Relaxed surfaces of NaSi16Y14Li (Pmm2)

Miller indices refer to the conventional cell with roughly a = 4.3 Å, b = 3.8 Å, c = 42.1 Å. A slab's termination, or an adsorbate's site, needn't be the most stable one. Unless it was free, the lattice is the bulk crystal's, which may come from another functional.

A (001) slab (1 Li, 1 Na, 16 Si and 14 Y atoms), relaxed in r2SCAN with the first 24 atoms held:
32
Lattice="3.8307 0 0 0 4.3026 0 0 0 55.3426" pbc="T T F"
Y 1.915 0 12.909
Si 0 2.151 13.582
Si 1.915 2.151 15.179
Y 0 0 15.866
Y 1.915 2.151 18.184
Si 0 0 18.867
Si 1.915 0 20.464
Y 0 2.151 21.15
Y 1.915 0 23.463
Si 0 2.151 24.147
Si 1.915 2.151 25.745
Y 0 0 26.429
Y 1.915 2.151 28.744
Si 0 0 29.428
Si 1.915 0 31.026
Y 0 2.151 31.71
Y 1.915 0 34.023
Si 0 2.151 34.709
Si 1.915 2.151 36.305
Y 0 0 36.988
Y 1.915 2.151 39.308
Si 0 0 39.992
Si 1.915 0 41.589
Y 0 2.151 42.266
Li 1.915 2.151 7.872
Si 0 0 8.435
Si 1.915 0 9.923
Y 0 2.151 10.531
Y 1.915 0 44.647
Si 0 2.151 45.237
Si 1.915 2.151 46.706
Na 0 0 47.695

A (113) slab (4 Li, 4 Na, 64 Si and 56 Y atoms), relaxed in r2SCAN with the first 50 atoms held:
128
Lattice="5.7608 0 0 1.881 42.9843 0 0 0 26.8952" pbc="T T F"
Y 2.821 37.583 11.302
Li 2.214 2.236 11.398
Si 1.548 31.456 11.513
Si 5.094 3.047 11.564
Y 4.428 32.126 11.65
Y 5.702 39.909 11.776
Si 3.155 25.998 11.861
Si 2.821 40.499 11.896
Y 6.035 26.668 11.998
Y 1.548 34.399 12.113
Si 4.761 20.538 12.208
Si 4.428 35.069 12.25
Y 1.881 21.208 12.345
Y 3.155 28.935 12.459
Si 6.368 15.077 12.555
Si 6.035 29.607 12.596
Y 3.488 15.749 12.692
Y 4.761 23.476 12.807
Si 2.214 9.613 12.902
Si 1.881 24.146 12.944
Y 5.094 10.286 13.039
Y 6.368 18.016 13.154
Si 3.821 4.191 13.257
Si 3.488 18.686 13.291
Y 0.94 4.768 13.374
Y 2.214 12.557 13.502
Si 5.094 13.227 13.638
Si 7.309 41.649 13.591
Na 4.428 42.614 13.787
Y 3.821 7.104 13.85
Si 0.94 7.763 13.985
Si 3.155 36.348 13.97
Y 6.035 37.012 14.105
Li 5.428 1.664 14.202
Si 4.761 30.885 14.317
Si 2.547 2.475 14.367
Y 1.881 31.554 14.453
Y 3.155 39.337 14.579
Si 6.368 25.426 14.664
Si 6.035 39.928 14.7
Y 3.488 26.096 14.801
Y 4.761 33.827 14.916
Si 2.214 19.967 15.012
Y 5.094 20.637 15.148
Si 1.881 34.497 15.053
Y 6.368 28.363 15.263
Si 3.821 14.505 15.359
Si 3.488 29.035 15.4
Y 0.94 15.178 15.496
Y 2.214 22.904 15.61
Si 3.148 5.478 7.73
Y 0.275 5.95 7.831
Na 1.965 0.725 7.931
Si 6.764 42.631 8.025
Y 3.241 8.267 8.301
Si 0.408 8.939 8.442
Si 2.657 37.372 8.374
Y 5.509 38.071 8.538
Si 1.889 3.666 8.652
Si 4.243 31.942 8.713
Li 4.602 2.703 8.798
Y 7.092 32.638 8.888
Y 2.534 40.385 8.95
Si 5.845 26.491 9.063
Si 5.417 41.064 9.066
Y 2.931 27.186 9.239
Si 1.689 21.037 9.409
Y 4.118 34.896 9.362
Si 7.003 35.659 9.361
Y 4.537 21.732 9.586
Y 5.723 29.452 9.699
Si 2.841 30.207 9.703
Si 3.288 15.593 9.759
Y 6.137 16.293 9.933
Si 4.759 10.159 10.006
Y 1.569 23.999 10.045
Si 4.447 24.751 10.05
Y 1.864 10.848 10.276
Si 0.621 4.722 10.446
Y 3.173 18.55 10.393
Si 6.052 19.298 10.395
Y 3.482 5.352 10.595
Y 4.752 13.121 10.737
Si 1.879 13.858 10.737
Si 4.032 42.213 10.694
Na 5.038 0.185 11.005
Y 0.603 7.66 11.076
Si 3.498 8.352 11.216
Si 5.721 36.897 11.19
Si 5.404 9.047 15.677
Si 5.085 23.596 15.729
Y 2.54 9.754 15.82
Si 1.213 3.577 16.047
Y 3.811 17.431 15.958
Si 0.924 18.138 16.076
Y 4.098 4.224 16.172
Y 5.417 11.984 16.279
Si 2.523 12.692 16.418
Si 4.839 41.022 16.529
Y 1.222 6.574 16.637
Na 1.966 42.049 16.749
Li 2.756 1.083 16.759
Si 4.117 7.262 16.903
Si 6.374 35.694 16.86
Y 3.492 36.424 16.886
Si 5.633 2.002 17.063
Si 2.199 30.272 17.211
Y 5.078 31.022 17.216
Y 6.417 38.732 17.357
Si 3.563 39.226 17.454
Si 3.8 24.823 17.559
Y 6.679 25.576 17.561
Y 2.126 33.273 17.667
Si 5.4 19.364 17.905
Y 2.517 20.118 17.908
Si 4.981 33.968 17.861
Y 3.711 27.84 18.021
Si 1.232 13.9 18.242
Si 6.56 28.535 18.199
Y 4.115 14.663 18.259
Y 5.312 22.389 18.356
Si 2.705 8.488 18.466
Si 2.4 23.081 18.54
Y 5.615 9.223 18.565
Y 1.15 16.928 18.699
Si 4 17.621 18.887
Y 2.734 11.442 19.021
Si 5.582 12.139 19.203

A (113) slab (4 Li, 4 Na, 64 Si and 56 Y atoms), relaxed in r2SCAN with the first 49 atoms held:
128
Lattice="5.7608 0 0 1.881 42.9843 0 0 0 26.9077" pbc="T T F"
Y 5.094 30.983 11.316
Y 6.368 38.766 11.442
Si 3.821 24.855 11.527
Si 3.488 39.357 11.563
Y 6.701 25.525 11.664
Y 2.214 33.256 11.779
Si 5.428 19.395 11.874
Si 5.094 33.926 11.916
Y 2.547 20.065 12.011
Y 3.821 27.792 12.126
Si 1.274 13.934 12.222
Si 6.701 28.464 12.263
Y 4.154 14.606 12.358
Y 5.428 22.333 12.473
Si 2.88 8.471 12.568
Si 2.547 23.003 12.61
Y 5.761 9.144 12.705
Y 1.274 16.873 12.82
Si 4.487 3.049 12.923
Y 1.607 3.626 13.041
Si 4.154 17.543 12.957
Y 2.88 11.415 13.168
Si 5.761 12.085 13.305
Si 2.214 40.507 13.257
Y 4.487 5.961 13.517
Na 5.094 41.472 13.454
Si 3.821 35.206 13.637
Si 1.607 6.62 13.651
Y 6.701 35.869 13.772
Li 0.333 0.522 13.868
Si 3.214 1.333 14.033
Si 5.428 29.742 13.983
Y 2.547 30.412 14.12
Y 3.821 38.195 14.246
Si 1.274 24.284 14.331
Si 6.701 38.785 14.366
Y 4.154 24.954 14.467
Y 5.428 32.685 14.583
Si 2.88 18.824 14.678
Si 2.547 33.355 14.719
Y 5.761 19.494 14.814
Y 1.274 27.221 14.929
Si 4.487 13.363 15.025
Si 4.154 27.893 15.066
Y 1.607 14.035 15.162
Y 2.88 21.762 15.277
Si 6.094 7.899 15.371
Si 5.761 22.432 15.413
Y 3.214 8.573 15.509
Na 4.57 42.559 7.611
Si 7.476 41.483 7.697
Si 3.329 36.227 8.047
Y 6.181 36.928 8.211
Si 4.913 30.797 8.384
Li 5.603 1.479 8.508
Si 2.669 2.433 8.579
Y 2.001 31.491 8.568
Y 3.215 39.23 8.62
Si 6.512 25.345 8.73
Si 6.098 39.931 8.731
Y 3.599 26.041 8.905
Y 4.789 33.753 9.03
Si 1.914 34.516 9.03
Si 2.357 19.889 9.077
Y 5.204 20.585 9.253
Si 3.965 14.432 9.423
Y 6.392 28.307 9.368
Si 3.509 29.06 9.37
Y 1.052 15.129 9.6
Y 2.236 22.853 9.711
Si 5.113 23.606 9.716
Si 5.566 8.978 9.764
Y 2.653 9.686 9.948
Si 1.32 3.524 10.104
Y 3.841 17.395 10.059
Si 0.959 18.149 10.061
Y 4.186 4.187 10.239
Y 5.449 11.946 10.405
Si 2.566 12.693 10.409
Si 4.691 41.067 10.36
Y 1.302 6.531 10.749
Na 7.568 42.013 10.685
Si 4.164 7.261 10.755
Si 6.393 35.755 10.86
Y 3.494 36.443 10.981
Li 2.763 1.035 11.116
Si 5.703 1.888 11.231
Si 2.226 30.292 11.199
Y 4.479 16.288 15.624
Si 1.932 2.466 15.717
Si 1.592 16.995 15.743
Y 4.823 3.094 15.828
Y 6.087 10.829 15.97
Si 3.198 11.535 16.087
Si 5.528 39.882 16.199
Y 1.94 5.407 16.296
Si 4.798 6.101 16.433
Na 2.677 40.901 16.426
Si 7.043 34.551 16.526
Li 5.614 42.95 16.504
Y 4.162 35.282 16.552
Si 2.867 29.128 16.878
Y 5.746 29.878 16.883
Si 0.668 0.816 16.974
Y 7.094 37.588 17.024
Si 4.242 38.086 17.12
Si 4.469 23.676 17.226
Y 1.587 24.431 17.229
Y 2.794 32.13 17.333
Si 5.648 32.825 17.527
Si 6.07 18.221 17.57
Y 3.188 18.974 17.573
Y 4.379 26.695 17.686
Si 1.917 12.764 17.913
Y 4.795 13.518 17.92
Si 1.467 27.391 17.865
Y 5.983 21.242 18.034
Si 3.07 21.937 18.211
Si 3.528 7.318 18.252
Y 0.652 8.072 18.265
Y 1.824 15.787 18.369
Si 5.157 2.114 18.525
Y 2.275 2.594 18.615
Si 4.671 16.48 18.553
Y 3.433 10.336 18.714
Si 0.52 11.028 18.904
Y 5.063 4.915 19.083
Si 2.132 5.579 19.22

A (112) slab (4 Li, 4 Na, 64 Si and 56 Y atoms), relaxed in r2SCAN with the first 48 atoms held:
128
Lattice="5.7608 0 0 -0.6663 42.5055 0 0 0 26.4346" pbc="T T F"
Si 3.821 3.95 11.197
Si 0.607 25.231 11.201
Y 0.94 4.533 11.276
Y 3.488 25.909 11.293
Y 3.821 6.895 11.597
Y 0.607 28.201 11.604
Si 0.94 7.561 11.688
Si 3.488 28.881 11.697
Si 2.214 19.806 11.907
Si 4.761 40.963 11.894
Y 5.094 20.484 11.999
Na 1.881 41.939 12.027
Li 5.428 1.49 12.306
Y 2.214 22.777 12.311
Si 2.547 2.311 12.418
Si 5.094 23.455 12.403
Si 3.821 14.38 12.614
Si 0.607 35.699 12.623
Y 0.94 15.06 12.706
Y 3.488 36.369 12.714
Y 3.821 17.352 13.018
Y 0.607 38.721 13.033
Si 0.94 18.03 13.11
Si 3.488 39.318 13.115
Si 5.428 8.951 13.32
Si 2.214 30.27 13.329
Y 2.547 9.632 13.412
Y 5.094 30.947 13.421
Y 5.428 11.928 13.724
Y 2.214 33.245 13.733
Si 2.547 12.606 13.817
Si 5.094 33.923 13.825
Si 1.274 3.565 14.032
Si 3.821 24.846 14.036
Y 4.154 4.148 14.111
Y 0.94 25.524 14.128
Y 1.274 6.509 14.432
Y 3.821 27.816 14.439
Si 4.154 7.176 14.523
Si 0.94 28.496 14.532
Si 5.428 19.421 14.742
Si 2.214 40.578 14.729
Y 2.547 20.099 14.834
Na 5.094 41.554 14.862
Li 2.88 1.105 15.141
Y -0.333 22.392 15.146
Si 2.547 23.07 15.238
Si 0 1.925 15.253
Si 4.901 9.709 7.689
Si 1.724 30.994 7.704
Y 1.994 10.416 7.84
Y 4.572 31.701 7.842
Y 4.882 12.656 8.138
Y 1.692 33.945 8.15
Si 2.035 13.377 8.199
Si 4.602 34.685 8.2
Si 0.546 4.444 8.412
Si 3.301 25.546 8.375
Y 3.453 4.914 8.475
Y 0.39 26.252 8.51
Y 0.616 7.289 8.788
Si 3.498 8.026 8.77
Y 3.19 28.537 8.814
Si 0.313 29.299 8.779
Na 4.498 42.274 8.963
Si 4.897 20.136 9.084
Si 1.641 41.249 9.11
Y 1.984 20.843 9.212
Si 5.052 2.721 9.497
Y 4.784 23.128 9.52
Si 1.901 23.874 9.473
Li 2.044 1.753 9.675
Si 0.619 14.721 9.68
Si 3.19 36.011 9.68
Y 3.486 15.433 9.906
Y 0.323 36.718 9.898
Y 0.603 17.73 10.219
Si 3.491 18.468 10.176
Y 3.195 39.098 10.193
Si 0.318 39.749 10.274
Si 2.228 9.317 10.512
Si 4.785 30.622 10.521
Y 5.091 10.029 10.608
Y 1.891 31.338 10.613
Y 2.212 12.289 10.917
Y 4.768 33.594 10.923
Si 5.102 12.998 11.013
Si 1.904 34.308 11.018
Si 1.26 13.994 15.418
Si 3.817 35.295 15.427
Y 4.149 14.707 15.518
Y 0.951 35.993 15.525
Y 1.267 16.964 15.828
Si 4.132 17.678 15.917
Y 3.845 38.341 15.871
Si 0.951 38.966 15.977
Y 0.002 9.268 16.209
Y 2.56 30.564 16.215
Si 2.869 8.518 16.255
Si -0.33 29.829 16.265
Y 2.872 11.564 16.53
Y -0.309 32.857 16.519
Si 2.56 33.562 16.743
Si 4.409 3.147 16.85
Si -0.02 12.276 16.76
Y 1.535 3.823 16.934
Y 4.133 25.172 16.918
Si 1.254 24.426 16.967
Y 4.343 6.159 17.233
Y 1.173 27.453 17.228
Si 1.441 6.866 17.338
Si 4.022 28.162 17.356
Y -0.034 19.761 17.625
Li 0.168 0.72 17.745
Si 2.842 19.003 17.663
Si -0.294 40.121 17.745
Y 2.765 22.05 17.931
Na 2.601 41.181 17.887
Si 3.069 1.657 17.987
Si -0.145 22.753 18.063
Si 4.319 13.625 18.233
Si 1.153 34.863 18.232
Y 1.47 14.354 18.293
Y 4.085 35.546 18.333
Y 4.347 16.602 18.596
Si 1.433 17.31 18.735
Y 1.296 37.856 18.664
Si 4.189 38.357 18.744

A (110) slab (4 Li, 4 Na, 64 Si and 56 Y atoms), relaxed in r2SCAN with the first 48 atoms held:
128
Lattice="5.7608 0 0 0 42.1186 0 0 0 26.7442" pbc="T T F"
Si 4.487 3.403 11.942
Y 1.607 3.992 11.942
Y 4.487 6.375 11.942
Si 1.607 7.048 11.942
Si 4.487 13.929 11.942
Y 1.607 14.615 11.942
Y 4.487 16.928 11.942
Si 1.607 17.612 11.942
Si 4.487 24.491 11.942
Y 1.607 25.175 11.942
Y 4.487 27.489 11.942
Si 1.607 28.175 11.942
Si 4.487 35.055 11.942
Y 1.607 35.732 11.942
Y 4.487 38.105 11.942
Si 1.607 38.708 11.942
Li 0.333 1.115 13.372
Si 3.214 1.943 13.372
Si 0.333 8.645 13.372
Y 3.214 9.332 13.372
Y 0.333 11.649 13.372
Si 3.214 12.333 13.372
Si 0.333 19.211 13.372
Y 3.214 19.895 13.372
Y 0.333 22.209 13.372
Si 3.214 22.893 13.372
Si 0.333 29.771 13.372
Y 3.214 30.454 13.372
Y 0.333 32.773 13.372
Si 3.214 33.457 13.372
Si 0.333 40.173 13.372
Na 3.214 41.158 13.372
Si 1.94 3.403 14.803
Y 4.82 3.992 14.803
Y 1.94 6.375 14.803
Si 4.82 7.048 14.803
Si 1.94 13.929 14.803
Y 4.82 14.615 14.803
Y 1.94 16.928 14.803
Si 4.82 17.612 14.803
Si 1.94 24.491 14.803
Y 4.82 25.175 14.803
Y 1.94 27.489 14.803
Si 4.82 28.175 14.803
Si 1.94 35.055 14.803
Y 4.82 35.732 14.803
Y 1.94 38.105 14.803
Si 4.82 38.708 14.803
Na 2.686 41.112 7.448
Si 5.585 40.058 7.732
Si 2.688 2.005 7.784
Li 5.607 1.027 7.923
Si 1.347 3.361 9.082
Y 4.214 4.041 9.093
Y 1.414 6.4 9.12
Si 4.317 7.11 9.108
Si 1.431 13.91 9.108
Y 4.279 14.64 9.146
Y 1.396 16.907 9.148
Si 4.31 17.633 9.109
Si 1.429 24.47 9.109
Y 4.276 25.196 9.148
Y 1.398 27.462 9.146
Si 4.311 28.192 9.107
Si 1.432 34.976 9.107
Y 4.287 35.694 9.118
Y 1.328 38.031 9.078
Si 4.215 38.735 9.054
Si 2.89 8.604 10.404
Si 0.013 12.386 10.402
Si 2.894 19.159 10.405
Si 0.014 22.944 10.405
Si 2.893 29.716 10.402
Si 0.007 33.494 10.408
Si 2.811 40.159 10.432
Si 5.73 1.959 10.496
Y 5.756 9.341 10.55
Y 2.883 11.651 10.538
Y 0.003 19.895 10.539
Y 2.883 22.208 10.539
Y 0.002 30.45 10.539
Li 2.771 1.101 10.55
Y 2.874 32.758 10.553
Na 5.689 41.159 10.555
Li 3.739 1.046 16.056
Si 3.532 8.632 16.203
Y 0.669 9.35 16.204
Y 3.548 11.632 16.202
Si 0.657 12.346 16.202
Si 3.534 19.197 16.202
Y 0.665 19.911 16.206
Y 3.545 22.192 16.206
Si 0.654 22.905 16.202
Si 3.538 29.755 16.202
Y 0.668 30.467 16.201
Y 3.552 32.748 16.202
Si 0.655 33.463 16.201
Si 0.711 1.976 16.327
Si 3.648 40.137 16.388
Na 0.8 41.164 16.402
Si 5.208 3.523 17.633
Y 2.305 4.004 17.632
Y 5.143 6.394 17.638
Y 2.268 14.614 17.625
Y 5.147 16.93 17.625
Y 2.267 25.171 17.625
Y 5.15 27.485 17.624
Y 2.272 35.697 17.642
Y 5.209 38.049 17.646
Si 2.36 38.556 17.644
Si 2.262 7.12 17.756
Si 5.137 13.877 17.755
Si 2.254 17.665 17.758
Si 5.135 24.436 17.758
Si 2.258 28.221 17.754
Si 5.148 34.967 17.753
Y 3.766 9.364 18.998
Y 0.876 11.623 19.005
Si 3.722 12.346 19.04
Si 0.837 19.197 19.041
Y 3.751 19.917 19.005
Y 0.87 22.184 19.005
Si 3.717 22.905 19.041
Si 0.843 29.75 19.041
Y 3.759 30.471 19.005
Y 0.889 32.729 18.998
Si 0.859 8.643 19.054
Si 3.742 33.45 19.053

A (112) slab (4 Li, 4 Na, 64 Si and 56 Y atoms), relaxed in r2SCAN with the first 48 atoms held:
128
Lattice="5.7608 0 0 -0.6663 42.5055 0 0 0 26.4423" pbc="T T F"
Si 1.274 13.995 11.205
Si 3.821 35.313 11.213
Y 4.154 14.675 11.297
Y 0.94 35.984 11.305
Y 1.274 16.967 11.608
Y 3.821 38.336 11.624
Si 4.154 17.645 11.7
Si 0.94 38.933 11.705
Si 2.88 8.566 11.911
Si -0.333 29.885 11.92
Y 0 9.247 12.003
Y 2.547 30.562 12.012
Y 2.88 11.543 12.315
Y -0.333 32.86 12.324
Si 0 12.221 12.407
Si 2.547 33.538 12.416
Si 4.487 3.179 12.622
Si 1.274 24.461 12.626
Y 1.607 3.763 12.702
Y 4.154 25.139 12.718
Y 4.487 6.124 13.023
Y 1.274 27.431 13.03
Si 1.607 6.791 13.113
Si 4.154 28.111 13.122
Si 2.88 19.036 13.333
Si -0.333 40.193 13.32
Y 0 19.714 13.425
Na 2.547 41.169 13.453
Li 0.333 0.72 13.732
Y 2.88 22.007 13.737
Si 3.214 1.54 13.843
Si 0 22.685 13.829
Si 4.487 13.61 14.04
Si 1.274 34.928 14.048
Y 1.607 14.289 14.132
Y 4.154 35.599 14.14
Y 4.487 16.582 14.443
Si 1.607 17.26 14.535
Y 1.274 37.951 14.459
Si 4.154 38.548 14.54
Si 0.333 8.181 14.746
Y 3.214 8.862 14.838
Si 2.88 29.5 14.755
Y 0 30.177 14.847
Y 0.333 11.158 15.15
Si 3.214 11.836 15.242
Y 2.88 32.475 15.159
Si 0 33.153 15.251
Na 2.019 41.872 7.551
Si 2.386 19.756 7.709
Si 4.924 40.807 7.709
Y 5.232 20.462 7.847
Y 2.345 22.713 8.152
Si 5.257 23.438 8.209
Li 5.6 1.318 8.324
Si 2.668 2.28 8.329
Si 3.969 14.308 8.381
Si 0.773 35.584 8.389
Y 1.058 15.015 8.512
Y 3.627 36.298 8.501
Y 3.853 17.302 8.819
Si 0.978 18.062 8.779
Y 0.663 38.619 8.776
Si 3.547 39.325 8.841
Si 5.565 8.888 9.079
Si 2.356 30.203 9.094
Y 2.653 9.606 9.217
Y 5.204 30.913 9.22
Y 5.452 11.891 9.524
Si 2.569 12.636 9.476
Y 2.234 33.189 9.543
Si 5.119 33.946 9.492
Si 3.839 24.788 9.686
Si 1.319 3.469 9.778
Y 4.185 4.138 9.869
Y 0.944 25.502 9.912
Y 1.301 6.511 10.223
Si 4.165 7.239 10.181
Y 3.82 27.803 10.231
Si 0.945 28.54 10.189
Si 2.143 40.563 10.394
Si 5.45 19.388 10.526
Y 2.554 20.102 10.616
Na 5.019 41.527 10.656
Y -0.328 22.359 10.924
Li 2.76 1.051 10.951
Si 5.702 1.91 11.01
Si 2.561 23.073 11.026
Si 1.932 2.782 15.449
Si 4.474 24.07 15.429
Y 4.823 3.416 15.517
Y 1.603 24.782 15.53
Y 1.94 5.754 15.832
Y 4.482 27.037 15.839
Si 4.799 6.458 15.924
Si 1.587 27.749 15.928
Y 3.216 19.339 16.226
Si 0.329 18.602 16.266
Si 2.98 39.761 16.298
Li 3.732 0.338 16.399
Y 0.329 21.64 16.541
Na 0.129 40.793 16.456
Si 0.668 1.218 16.811
Si 3.197 22.35 16.77
Y 4.802 13.943 16.92
Si 1.924 13.196 16.966
Si 4.492 34.465 16.976
Y 1.611 35.196 16.952
Y 1.838 16.226 17.231
Y 4.546 37.527 17.271
Si 1.693 38.03 17.335
Si 4.685 16.934 17.358
Y 0.654 8.542 17.62
Y 3.186 29.826 17.638
Si 3.53 7.789 17.659
Si 0.3 29.07 17.673
Y 3.44 10.827 17.936
Y 0.239 32.1 17.937
Si 0.527 11.531 18.071
Si 3.097 32.806 18.086
Si 1.777 23.698 18.246
Si 5.155 2.614 18.273
Y 2.274 3.1 18.331
Y 4.69 24.424 18.303
Y 5.064 5.446 18.646
Y 1.803 26.672 18.608
Si 2.133 6.119 18.739
Si 4.651 27.38 18.747

A (111) slab (4 Li, 4 Na, 64 Si and 56 Y atoms), relaxed in r2SCAN with the first 48 atoms held:
128
Lattice="5.7608 0 0 2.5472 42.2157 0 0 0 26.6141" pbc="T T F"
Si 7.034 24.532 11.22
Y 4.154 25.214 11.267
Y 7.034 27.523 11.423
Si 4.154 28.207 11.47
Si 2.88 8.625 11.574
Y 5.761 9.31 11.62
Y 2.88 11.622 11.777
Si 5.761 12.305 11.824
Si 7.034 35.071 11.936
Y 4.154 35.746 11.982
Y 7.034 38.114 12.143
Si 4.154 38.716 12.184
Si 2.88 19.167 12.29
Y 5.761 19.849 12.336
Y 2.88 22.158 12.493
Si 5.761 22.84 12.539
Si 4.487 3.298 12.646
Y 1.607 3.886 12.685
Y 4.487 6.263 12.847
Si 1.607 6.935 12.893
Si 2.88 29.702 13.005
Y 5.761 30.384 13.052
Y 2.88 32.698 13.209
Si 5.761 33.38 13.255
Si 4.487 13.8 13.359
Y 1.607 14.484 13.405
Y 4.487 16.792 13.562
Si 1.607 17.475 13.609
Si 2.88 40.081 13.71
Na 5.761 41.063 13.777
Li 0.333 0.919 13.918
Si 3.214 1.745 13.974
Si 4.487 24.338 14.075
Y 1.607 25.02 14.121
Y 4.487 27.329 14.278
Si 7.368 28.013 14.324
Si 6.094 8.431 14.428
Y 3.214 9.116 14.475
Y 6.094 11.429 14.632
Si 3.214 12.111 14.678
Si 4.487 34.877 14.791
Y 7.368 35.553 14.837
Y 4.487 37.921 14.997
Si 7.368 38.522 15.038
Si 6.094 18.973 15.144
Y 3.214 19.655 15.19
Y 6.094 21.964 15.347
Si 3.214 22.647 15.394
Si 3.994 14.148 7.7
Y 1.08 14.864 7.79
Na 5.229 41.379 7.84
Y 3.953 17.129 7.945
Si 1.106 17.857 7.953
Si 8.132 40.332 8.066
Si 2.666 2.116 8.422
Si 3.977 24.697 8.393
Li 5.589 1.152 8.481
Y 6.824 25.421 8.482
Y 3.945 27.682 8.633
Si 6.857 28.413 8.643
Si 5.568 8.76 8.728
Y 2.658 9.486 8.819
Si 2.585 12.531 8.882
Y 5.462 11.782 8.969
Si 3.98 35.181 9.103
Y 6.835 35.896 9.161
Si 5.448 19.303 9.334
Y 3.874 38.227 9.282
Si 6.759 38.931 9.303
Y 2.555 20.031 9.514
Si 2.562 23.087 9.583
Y 5.432 22.344 9.669
Si 1.318 3.4 9.788
Y 4.184 4.072 9.834
Si 4.167 7.186 9.935
Y 1.304 6.463 10.027
Si 5.44 29.848 10.037
Y 2.55 30.57 10.224
Si 2.556 33.616 10.302
Y 5.422 32.872 10.397
Si 1.296 13.97 10.536
Y 4.161 14.687 10.577
Y 1.279 16.959 10.734
Si 4.168 17.676 10.786
Si 5.358 40.262 10.775
Na 8.235 41.237 10.965
Li 2.762 1.065 11.121
Si 5.702 1.925 11.121
Si 1.932 3.09 15.492
Y 4.823 3.726 15.518
Y 1.941 6.079 15.673
Si 4.799 6.785 15.718
Si 6.085 29.495 15.827
Y 3.216 30.207 15.875
Y 6.099 32.482 16.031
Si 3.201 33.195 16.078
Y 4.826 14.297 16.223
Si 1.938 13.564 16.312
Y 1.943 16.606 16.389
Li 3.73 0.717 16.605
Si 4.81 17.33 16.572
Si 6.192 39.845 16.716
Na 3.341 40.886 16.803
Y 4.819 24.829 16.945
Si 0.668 1.618 16.953
Si 1.927 24.086 17.031
Y 1.938 27.136 17.094
Y 0.655 8.971 17.273
Si 4.807 27.862 17.272
Si 3.531 8.227 17.36
Y 3.446 11.264 17.435
Si 6.294 11.978 17.52
Si 7.695 34.592 17.729
Y 4.819 35.328 17.667
Y 7.756 37.676 17.83
Si 4.906 38.18 17.862
Si 3.395 18.764 17.97
Y 6.308 19.491 17.98
Y 3.426 21.754 18.133
Si 6.273 22.476 18.222
Si 5.154 3.105 18.32
Y 2.273 3.595 18.346
Y 5.064 5.955 18.502
Si 2.133 6.633 18.55
Si 3.393 29.3 18.659
Y 6.308 30.021 18.673
Y 3.437 32.275 18.818
Si 6.29 32.989 18.923

A (110) slab (4 Li, 4 Na, 64 Si and 56 Y atoms), relaxed in r2SCAN with the first 64 atoms held:
128
Lattice="5.7608 0 0 0 42.1186 0 0 0 25.3137" pbc="T T F"
Si 4.487 3.403 10.511
Y 1.607 3.992 10.511
Y 4.487 6.375 10.511
Si 1.607 7.048 10.511
Si 4.487 13.929 10.511
Y 1.607 14.615 10.511
Y 4.487 16.928 10.511
Si 1.607 17.612 10.511
Si 4.487 24.491 10.511
Y 1.607 25.175 10.511
Y 4.487 27.489 10.511
Si 1.607 28.175 10.511
Si 4.487 35.055 10.511
Y 1.607 35.732 10.511
Y 4.487 38.105 10.511
Si 1.607 38.708 10.511
Li 0.333 1.115 11.942
Si 3.214 1.943 11.942
Si 0.333 8.645 11.942
Y 3.214 9.332 11.942
Y 0.333 11.649 11.942
Si 3.214 12.333 11.942
Si 0.333 19.211 11.942
Y 3.214 19.895 11.942
Y 0.333 22.209 11.942
Si 3.214 22.893 11.942
Si 0.333 29.771 11.942
Y 3.214 30.454 11.942
Y 0.333 32.773 11.942
Si 3.214 33.457 11.942
Si 0.333 40.173 11.942
Na 3.214 41.158 11.942
Si 1.94 3.403 13.372
Y 4.82 3.992 13.372
Y 1.94 6.375 13.372
Si 4.82 7.048 13.372
Si 1.94 13.929 13.372
Y 4.82 14.615 13.372
Y 1.94 16.928 13.372
Si 4.82 17.612 13.372
Si 1.94 24.491 13.372
Y 4.82 25.175 13.372
Y 1.94 27.489 13.372
Si 4.82 28.175 13.372
Si 1.94 35.055 13.372
Y 4.82 35.732 13.372
Y 1.94 38.105 13.372
Si 4.82 38.708 13.372
Li 3.547 1.115 14.803
Si 0.666 1.943 14.803
Si 3.547 8.645 14.803
Y 0.666 9.332 14.803
Y 3.547 11.649 14.803
Si 0.666 12.333 14.803
Si 3.547 19.211 14.803
Y 0.666 19.895 14.803
Y 3.547 22.209 14.803
Si 0.666 22.893 14.803
Si 3.547 29.771 14.803
Y 0.666 30.454 14.803
Y 3.547 32.773 14.803
Si 0.666 33.457 14.803
Si 3.547 40.173 14.803
Na 0.666 41.158 14.803
Si 1.269 3.556 7.676
Y 4.149 4.056 7.689
Y 1.354 6.414 7.683
Si 4.284 7.108 7.682
Si 1.426 13.91 7.678
Y 4.274 14.639 7.717
Y 1.393 16.906 7.719
Si 4.307 17.633 7.679
Si 1.427 24.47 7.679
Y 4.273 25.196 7.719
Y 1.392 27.463 7.716
Si 4.304 28.192 7.677
Si 1.394 34.97 7.683
Y 4.222 35.67 7.678
Y 1.246 37.998 7.677
Si 4.114 38.513 7.666
Si 2.818 40.106 8.907
Na 5.663 41.159 8.885
Si 5.746 2 8.964
Si 2.876 8.604 8.988
Si 0.008 12.385 8.972
Si 2.893 19.16 8.974
Si 0.012 22.944 8.974
Si 2.887 29.717 8.972
Si 5.751 33.49 8.996
Y 5.746 9.339 9.116
Y 2.876 11.649 9.115
Y 0.001 19.896 9.109
Y 2.881 22.207 9.11
Y 5.754 30.451 9.115
Y 2.86 32.758 9.124
Li 2.725 1.081 9.231
Si 5.083 3.335 16.236
Y 2.215 3.999 16.229
Y 5.107 6.391 16.211
Y 2.27 14.618 16.204
Y 5.151 16.927 16.204
Y 2.271 25.177 16.204
Y 5.15 27.486 16.205
Y 2.227 35.715 16.213
Y 5.098 38.097 16.238
Si 2.244 7.117 16.338
Si 5.139 13.878 16.336
Si 2.26 17.664 16.34
Si 5.14 24.44 16.34
Si 2.259 28.225 16.337
Si 5.125 34.984 16.336
Si 2.212 38.772 16.252
Li 0.816 1.015 17.405
Si 3.741 1.983 17.539
Si 0.836 8.619 17.643
Y 3.748 9.361 17.593
Y 0.873 11.623 17.597
Si 3.722 12.351 17.637
Si 0.844 19.191 17.635
Y 3.757 19.917 17.596
Y 0.877 22.186 17.596
Si 3.724 22.913 17.635
Si 0.843 29.753 17.637
Y 3.755 30.48 17.596
Y 0.868 32.742 17.592
Si 3.717 33.485 17.644
Si 0.859 40.085 17.605
Na 3.744 41.112 17.865
